ZnHg4Se4Te (I-4m2)

ZnHg4Se4Te was modelled from CdHg4Se4Te (I-4m2; itself a constructed crystal) by replacing Cd by Zn.

Structure relaxed by r2SCAN in our DFT code. Relaxed separately: PBEsol (our DFT code), the machine-learned potential MACE-MPA-0 and the hybrid HISS (our DFT code).

Computing times, on virtual CPUs of a shared AMD EPYC server
Method | k-points | One run
r2SCAN (our DFT code) | 7×7×7 | 3.8 min on 1 CPU
PBEsol (our DFT code) | 7×7×7 | 2.3 min on 1 CPU
r2SCAN+SOC (our DFT code) | 7×7×7 | 2.5 min on 4 CPUs
HSE06 (VASP) | 4×4×4 | not given
HISS (our DFT code) | 7×7×7 | 84 s on 16 CPUs
MACE-MPA-0 | n/a | under 1 s on 1 CPU
One run is the wall time to compute the 10-atom cell from scratch, at fixed geometry with those k-points, plus any analysis of its bands, orbitals and charges, which differs between methods.

Spin-orbit coupling is left out of the properties listed below, though the crystal holds Hg and Te. HISS is a doubly range-separated hybrid on PBE, with exact exchange only at middle range.

{"space_group": "I-4m2 (No. 119)", "abc_angstrom": [4.341, 4.341, 30.957], "angles": [90, 90, 90], "sites": [["Se", "4f", 0, 0.5, 0.0404], ["Se", "4f", 0.5, 0, 0.1417], ["Zn", "2a", 0, 0, 0], ["Te", "2c", 0, 0.5, 0.25], ["Hg", "4e", 0, 0, 0.1925], ["Hg", "4e", 0, 0, 0.4089]]}

Zn has 4 Se at 2.50 Å.

At 0 K, r2SCAN finds no imaginary vibration at the zone centre.

Property | Method and value
Band gap (eV) | r2SCAN gives 0.00, PBEsol gives 0.00, HISS gives 0.35
Formation energy (eV/atom) | r2SCAN gives −0.339, PBEsol gives −0.267, MACE-MPA-0 gives −0.292
Volume per atom (Å³) | r2SCAN gives 29.17, PBEsol gives 28.48, MACE-MPA-0 gives 30.55, HISS gives 28.59
Bulk modulus (GPa) | MACE-MPA-0 gives 41
Harmonic-mean electron mass (m_e) | HISS gives 0.036
Harmonic-mean hole mass (m_e) | HISS gives 0.09
Highest TO phonon at Γ (cm⁻¹) | r2SCAN gives 191, PBEsol gives 191, MACE-MPA-0 gives 179

It has no band gap in r2SCAN. The force field Stillinger-Weber disagrees on the highest TO phonon at Γ, giving 299 cm⁻¹.